Relaxed structures: P63/mmc Ti2GaN(0001) on Fm-3m MgO(100)

8 cells of Ti2GaN(0001) on 7 of MgO(100), with [11-20] along [011]; the film is strained by −0.1% and −1.1% in the plane and +0.5% along its normal. The learned potential PET-MAD placed the film on the substrate, for up to three pairs of terminations. DFT then relaxed up to 6 Å on each side of the interface, with the rest of the substrate held and the rest of the film rigid, and the same atoms of each slab alone.

The interface (16 Ga, 63 Mg, 16 N, 63 O and 32 Ti atoms), relaxed in r2SCAN+rVV10:
190
Lattice="2.9591 0 0 0 20.7135 0 0 0 44.8" pbc="T T F"
Mg 2.956 0 7.145
O 1.477 1.479 7.129
Mg 2.956 2.959 7.145
O 1.477 4.438 7.129
Mg 2.956 5.918 7.145
O 1.477 7.397 7.129
Mg 2.956 8.877 7.145
O 1.477 10.356 7.129
Mg 2.956 11.836 7.145
O 1.477 13.316 7.129
Mg 2.956 14.795 7.145
O 1.477 16.275 7.129
Mg 2.956 17.754 7.145
O 1.477 19.234 7.129
Mg 1.477 1.479 9.233
Mg 1.477 4.439 9.233
Mg 1.477 7.397 9.233
Mg 1.477 10.357 9.233
Mg 1.477 13.316 9.233
Mg 1.477 16.275 9.233
Mg 1.477 19.234 9.233
O 2.956 0 9.252
O 2.956 2.958 9.252
O 2.956 5.918 9.252
O 2.956 8.877 9.252
O 2.956 11.836 9.252
O 2.956 14.795 9.252
O 2.956 17.754 9.252
Mg 2.957 0 11.327
O 1.478 1.479 11.345
Mg 2.957 2.959 11.327
O 1.478 4.438 11.345
Mg 2.957 5.918 11.327
O 1.478 7.397 11.345
Mg 2.957 8.877 11.327
O 1.478 10.356 11.345
Mg 2.957 11.836 11.327
O 1.478 13.315 11.345
Mg 2.957 14.795 11.327
O 1.478 16.274 11.345
Mg 2.957 17.754 11.327
O 1.478 19.233 11.345
O 0 0 13.428
Mg 1.48 1.48 13.428
O 0 2.959 13.428
Mg 1.48 4.439 13.428
O 0 5.918 13.428
Mg 1.48 7.398 13.428
O 0 8.877 13.428
Mg 1.48 10.357 13.428
O 0 11.836 13.428
Mg 1.48 13.316 13.428
O 0 14.795 13.428
Mg 1.48 16.275 13.428
O 0 17.754 13.428
Mg 1.48 19.234 13.428
Mg 0 0 15.52
O 1.48 1.48 15.52
Mg 0 2.959 15.52
O 1.48 4.439 15.52
Mg 0 5.918 15.52
O 1.48 7.398 15.52
Mg 0 8.877 15.52
O 1.48 10.357 15.52
Mg 0 11.836 15.52
O 1.48 13.316 15.52
Mg 0 14.795 15.52
O 1.48 16.275 15.52
Mg 0 17.754 15.52
O 1.48 19.234 15.52
O 0 0 17.612
Mg 1.48 1.48 17.612
O 0 2.959 17.612
Mg 1.48 4.439 17.612
O 0 5.918 17.612
Mg 1.48 7.398 17.612
O 0 8.877 17.612
Mg 1.48 10.357 17.612
O 0 11.836 17.612
Mg 1.48 13.316 17.612
O 0 14.795 17.612
Mg 1.48 16.275 17.612
O 0 17.754 17.612
Mg 1.48 19.234 17.612
Mg 2.959 0 19.72
O 1.479 1.491 19.71
Mg 0 2.962 19.72
O 1.48 4.463 19.718
Mg 0 5.924 19.713
O 1.48 7.412 19.717
Mg 0 8.876 19.706
O 1.48 10.355 19.718
Mg 0 11.837 19.707
O 1.48 13.302 19.716
Mg 0 14.791 19.713
O 1.48 16.252 19.717
Mg 0 17.748 19.721
O 1.479 19.222 19.711
O 2.958 0 21.791
Mg 1.479 1.482 21.822
O 0 3.002 21.808
Mg 1.48 4.46 21.82
O 0 5.973 21.831
Mg 1.48 7.415 21.815
O 0 8.883 21.831
Mg 1.48 10.356 21.803
O 0 11.825 21.821
Mg 1.48 13.302 21.815
O 0 14.747 21.828
Mg 1.48 16.248 21.824
O 2.959 17.707 21.811
Mg 1.479 19.231 21.817
O 1.478 1.506 23.877
Mg 2.958 3.015 23.915
O 1.481 4.532 23.912
Mg 0.001 5.934 23.932
Mg 0.001 8.947 23.926
O 1.481 10.36 23.917
Mg 0.001 11.777 23.904
Mg 0.001 14.763 23.94
O 1.481 16.177 23.937
Mg 2.957 17.709 23.91
O 1.478 19.206 23.865
Mg 0 20.708 23.93
O 1.479 13.249 24.021
O 1.479 7.465 24.069
Ti 1.487 10.351 26.348
Ti 0.01 7.643 26.445
Ti 1.487 15.736 26.403
Ti 1.487 4.959 26.451
Ti 0.01 13.047 26.452
Ti 1.488 20.709 26.713
Ti 0.011 2.454 26.769
Ti 0.011 18.214 26.766
N 1.489 8.579 27.532
N 0.009 11.204 27.595
N 1.489 13.853 27.581
N 0.009 5.952 27.655
N 0.009 16.415 27.723
N 1.49 3.387 27.803
N 0.01 0.809 27.912
N 1.49 19.005 27.864
Ti 0.009 9.447 28.726
Ti 1.489 12.058 28.745
Ti 1.489 6.867 28.771
Ti 0.01 14.661 28.782
Ti 0.01 4.312 28.874
Ti 1.489 17.227 28.92
Ti 1.49 1.704 28.999
Ti 0.01 19.833 28.995
Ga 0.01 2.573 31.035
Ga 1.489 5.162 31.035
Ga 0.01 7.751 31.035
Ga 1.489 10.341 31.035
Ga 0.01 12.93 31.035
Ga 1.489 15.519 31.035
Ga 0.01 18.108 31.035
Ga 1.489 20.697 31.035
Ti 1.49 1.707 33.172
Ti 0.011 4.296 33.172
Ti 1.49 6.885 33.172
Ti 0.011 9.474 33.172
Ti 1.49 12.063 33.172
Ti 0.011 14.652 33.172
Ti 1.49 17.242 33.172
Ti 0.011 19.831 33.172
N 0.012 0.843 34.335
N 1.492 3.432 34.335
N 0.012 6.021 34.335
N 1.492 8.611 34.335
N 0.012 11.2 34.335
N 1.492 13.789 34.335
N 0.012 16.378 34.335
N 1.492 18.967 34.335
Ti 0.015 2.567 35.494
Ti 1.494 5.156 35.494
Ti 0.015 7.745 35.494
Ti 1.494 10.334 35.494
Ti 0.015 12.924 35.494
Ti 1.494 15.513 35.494
Ti 0.015 18.102 35.494
Ti 1.494 20.691 35.494
Ga 1.499 1.703 37.659
Ga 0.019 4.292 37.659
Ga 1.499 6.881 37.659
Ga 0.019 9.47 37.659
Ga 1.499 12.06 37.659
Ga 0.019 14.649 37.659
Ga 1.499 17.238 37.659
Ga 0.019 19.827 37.659

The strained slab of P63/mmc Ti2GaN(0001) alone (16 Ga, 16 N and 32 Ti atoms), relaxed in r2SCAN+rVV10:
64
Lattice="2.9591 0 0 0 20.7135 0 0 0 25.6" pbc="T T F"
Ti 0.014 2.551 7.259
Ti 1.494 5.14 7.259
Ti 0.014 7.73 7.259
Ti 1.494 10.319 7.26
Ti 0.014 12.908 7.26
Ti 1.494 15.497 7.26
Ti 0.014 18.087 7.259
Ti 1.494 20.676 7.259
N 0.014 0.829 8.396
N 1.494 3.418 8.396
N 0.014 6.007 8.395
N 1.494 8.596 8.395
N 0.014 11.186 8.396
N 1.494 13.775 8.396
N 0.014 16.364 8.396
N 1.494 18.953 8.396
Ti 1.494 1.694 9.55
Ti 0.014 4.284 9.549
Ti 1.494 6.873 9.549
Ti 0.014 9.462 9.549
Ti 1.494 12.051 9.549
Ti 0.014 14.641 9.549
Ti 1.494 17.23 9.549
Ti 0.014 19.819 9.549
Ga 0.013 2.561 11.713
Ga 1.493 5.151 11.713
Ga 0.013 7.74 11.713
Ga 1.493 10.329 11.713
Ga 0.013 12.918 11.713
Ga 1.493 15.507 11.713
Ga 0.013 18.097 11.713
Ga 1.493 20.686 11.713
Ti 1.494 1.695 13.85
Ti 0.015 4.284 13.85
Ti 1.494 6.873 13.85
Ti 0.015 9.463 13.85
Ti 1.494 12.052 13.85
Ti 0.015 14.641 13.85
Ti 1.494 17.23 13.85
Ti 0.015 19.819 13.85
N 0.016 0.831 15.013
N 1.496 3.421 15.013
N 0.016 6.01 15.013
N 1.496 8.599 15.013
N 0.016 11.188 15.013
N 1.496 13.777 15.013
N 0.016 16.367 15.013
N 1.496 18.956 15.013
Ti 0.019 2.555 16.172
Ti 1.498 5.145 16.172
Ti 0.019 7.734 16.172
Ti 1.498 10.323 16.172
Ti 0.019 12.912 16.172
Ti 1.498 15.501 16.172
Ti 0.019 18.09 16.172
Ti 1.498 20.68 16.172
Ga 1.503 1.692 18.336
Ga 0.023 4.281 18.336
Ga 1.503 6.87 18.336
Ga 0.023 9.459 18.336
Ga 1.503 12.048 18.336
Ga 0.023 14.637 18.336
Ga 1.503 17.227 18.336
Ga 0.023 19.816 18.336

The interface (16 Ga, 63 Mg, 16 N, 63 O and 32 Ti atoms), relaxed in r2SCAN+rVV10:
190
Lattice="2.9591 0 0 0 20.7135 0 0 0 44.8" pbc="T T F"
Mg 2.956 0 7.083
O 1.477 1.479 7.067
Mg 2.956 2.959 7.083
O 1.477 4.438 7.067
Mg 2.956 5.918 7.083
O 1.477 7.397 7.067
Mg 2.956 8.877 7.083
O 1.477 10.356 7.067
Mg 2.956 11.836 7.083
O 1.477 13.316 7.067
Mg 2.956 14.795 7.083
O 1.477 16.275 7.067
Mg 2.956 17.754 7.083
O 1.477 19.234 7.067
O 2.956 0 9.19
Mg 1.477 1.479 9.171
O 2.956 2.958 9.19
Mg 1.477 4.439 9.171
O 2.956 5.918 9.19
Mg 1.477 7.397 9.171
O 2.956 8.877 9.19
Mg 1.477 10.357 9.171
O 2.956 11.836 9.19
Mg 1.477 13.316 9.171
O 2.956 14.795 9.19
Mg 1.477 16.275 9.171
O 2.956 17.754 9.19
Mg 1.477 19.234 9.171
Mg 2.957 0 11.266
O 1.478 1.479 11.284
Mg 2.957 2.959 11.266
O 1.478 4.438 11.284
Mg 2.957 5.918 11.266
O 1.478 7.397 11.284
Mg 2.957 8.877 11.266
O 1.478 10.356 11.284
Mg 2.957 11.836 11.266
O 1.478 13.315 11.284
Mg 2.957 14.795 11.266
O 1.478 16.274 11.284
Mg 2.957 17.754 11.266
O 1.478 19.233 11.284
O 0 0 13.366
Mg 1.48 1.48 13.366
O 0 2.959 13.366
Mg 1.48 4.439 13.366
O 0 5.918 13.366
Mg 1.48 7.398 13.366
O 0 8.877 13.366
Mg 1.48 10.357 13.366
O 0 11.836 13.366
Mg 1.48 13.316 13.366
O 0 14.795 13.366
Mg 1.48 16.275 13.366
O 0 17.754 13.366
Mg 1.48 19.234 13.366
Mg 0 0 15.459
O 1.48 1.48 15.459
Mg 0 2.959 15.459
O 1.48 4.439 15.459
Mg 0 5.918 15.459
O 1.48 7.398 15.459
Mg 0 8.877 15.459
O 1.48 10.357 15.459
Mg 0 11.836 15.459
O 1.48 13.316 15.459
Mg 0 14.795 15.459
O 1.48 16.275 15.459
Mg 0 17.754 15.459
O 1.48 19.234 15.459
O 0 0 17.551
Mg 1.48 1.48 17.551
O 0 2.959 17.551
Mg 1.48 4.439 17.551
O 0 5.918 17.551
Mg 1.48 7.398 17.551
O 0 8.877 17.551
Mg 1.48 10.357 17.551
O 0 11.836 17.551
Mg 1.48 13.316 17.551
O 0 14.795 17.551
Mg 1.48 16.275 17.551
O 0 17.754 17.551
Mg 1.48 19.234 17.551
O 1.479 4.426 19.644
O 1.479 7.386 19.641
Mg 2.959 8.875 19.648
O 1.479 10.361 19.638
O 1.479 13.329 19.642
Mg 2.958 0.003 19.65
O 1.479 1.456 19.667
Mg 2.958 2.965 19.657
Mg 2.958 5.917 19.652
Mg 2.959 11.837 19.65
Mg 2.959 14.79 19.659
O 1.479 16.301 19.667
Mg 2.958 17.751 19.652
O 1.479 19.236 19.659
O 2.958 2.949 21.738
O 2.958 5.893 21.748
Mg 1.479 7.393 21.748
O 2.958 8.871 21.712
Mg 1.479 10.355 21.738
O 2.958 11.852 21.733
O 2.958 14.811 21.739
Mg 1.478 19.236 21.723
Mg 1.478 1.482 21.77
Mg 1.478 4.437 21.755
Mg 1.478 13.316 21.755
Mg 1.479 16.274 21.774
O 2.958 17.815 21.823
O 2.958 20.66 21.824
O 1.478 1.485 23.803
O 1.479 7.399 23.813
Mg 2.958 8.876 23.816
O 1.479 10.348 23.795
O 1.479 16.286 23.807
Mg 2.957 2.955 23.855
O 1.477 4.406 23.894
Mg 2.958 5.934 23.88
Mg 2.959 11.818 23.852
O 1.477 13.332 23.865
Mg 2.957 14.791 23.862
Mg 2.958 0.084 23.964
Mg 2.958 17.68 23.963
O 1.475 19.237 24.319
Ga 1.478 19.289 26.438
Ga 1.466 3.973 26.639
Ga 2.944 1.116 26.72
Ga 1.46 14.101 26.745
Ga 2.948 6.336 26.809
Ga 1.461 9.031 26.81
Ga 2.943 16.477 26.763
Ga 2.945 11.429 26.85
Ti 2.945 18.408 28.74
Ti 2.945 2.912 28.815
Ti 1.466 0.307 28.853
Ti 2.943 8.076 28.927
Ti 2.943 13.228 28.918
Ti 1.465 15.814 28.946
Ti 1.466 5.507 28.954
Ti 1.465 10.656 28.995
N 1.465 2.024 30.01
N 1.465 17.571 30.003
N 2.945 20.133 29.989
N 2.945 4.606 30.073
N 1.464 7.211 30.111
N 2.944 9.788 30.133
N 1.464 12.386 30.116
N 2.944 14.961 30.095
Ti 2.944 1.154 31.183
Ti 1.465 3.724 31.212
Ti 2.944 16.717 31.209
Ti 1.465 19.276 31.156
Ti 2.944 6.328 31.257
Ti 1.464 8.917 31.27
Ti 2.943 11.522 31.274
Ti 1.464 14.11 31.253
Ga 1.464 0.287 33.378
Ga 2.944 2.876 33.378
Ga 1.464 5.465 33.378
Ga 2.944 8.055 33.378
Ga 1.464 10.644 33.378
Ga 2.944 13.233 33.378
Ga 1.464 15.822 33.378
Ga 2.944 18.411 33.378
Ti 2.939 1.155 35.517
Ti 1.46 3.744 35.517
Ti 2.939 6.333 35.517
Ti 1.46 8.923 35.517
Ti 2.939 11.512 35.517
Ti 1.46 14.101 35.517
Ti 2.939 16.69 35.517
Ti 1.46 19.279 35.517
N 1.459 2.019 36.674
N 2.939 4.609 36.674
N 1.459 7.198 36.674
N 2.939 9.787 36.674
N 1.459 12.376 36.674
N 2.939 14.965 36.674
N 1.459 17.555 36.674
N 2.939 20.144 36.674
Ti 1.457 0.288 37.828
Ti 2.936 2.878 37.828
Ti 1.457 5.467 37.828
Ti 2.936 8.056 37.828
Ti 1.457 10.645 37.828
Ti 2.936 13.235 37.828
Ti 1.457 15.824 37.828
Ti 2.936 18.413 37.828

The strained slab of P63/mmc Ti2GaN(0001) alone (16 Ga, 16 N and 32 Ti atoms), relaxed in r2SCAN+rVV10:
64
Lattice="2.9591 0 0 0 20.7135 0 0 0 25.6" pbc="T T F"
Ga 2.89 1.142 7.242
Ga 1.411 3.732 7.242
Ga 2.89 6.321 7.242
Ga 1.411 8.91 7.242
Ga 2.89 11.499 7.242
Ga 1.411 14.088 7.242
Ga 2.89 16.677 7.242
Ga 1.411 19.267 7.242
Ti 1.411 0.279 9.401
Ti 2.891 2.868 9.401
Ti 1.411 5.457 9.401
Ti 2.891 8.046 9.401
Ti 1.411 10.636 9.401
Ti 2.891 13.225 9.401
Ti 1.411 15.814 9.401
Ti 2.891 18.403 9.401
N 1.411 2.002 10.586
N 2.891 4.591 10.586
N 1.411 7.18 10.586
N 2.891 9.77 10.586
N 1.411 12.359 10.586
N 2.891 14.948 10.586
N 1.411 17.537 10.586
N 2.891 20.126 10.586
Ti 2.891 1.137 11.739
Ti 1.411 3.726 11.739
Ti 2.891 6.315 11.739
Ti 1.411 8.904 11.739
Ti 2.891 11.493 11.739
Ti 1.411 14.082 11.739
Ti 2.891 16.672 11.739
Ti 1.411 19.261 11.739
Ga 1.414 0.268 13.888
Ga 2.894 2.857 13.888
Ga 1.414 5.447 13.888
Ga 2.894 8.036 13.888
Ga 1.414 10.625 13.888
Ga 2.894 13.214 13.888
Ga 1.414 15.803 13.888
Ga 2.894 18.392 13.888
Ti 2.889 1.136 16.027
Ti 1.41 3.725 16.027
Ti 2.889 6.315 16.027
Ti 1.41 8.904 16.027
Ti 2.889 11.493 16.027
Ti 1.41 14.082 16.027
Ti 2.889 16.671 16.027
Ti 1.41 19.261 16.027
N 1.409 2 17.184
N 2.889 4.59 17.184
N 1.409 7.179 17.184
N 2.889 9.768 17.184
N 1.409 12.357 17.184
N 2.889 14.946 17.184
N 1.409 17.536 17.184
N 2.889 20.125 17.184
Ti 1.407 0.27 18.338
Ti 2.886 2.859 18.338
Ti 1.407 5.448 18.338
Ti 2.886 8.037 18.338
Ti 1.407 10.626 18.338
Ti 2.886 13.216 18.338
Ti 1.407 15.805 18.338
Ti 2.886 18.394 18.338
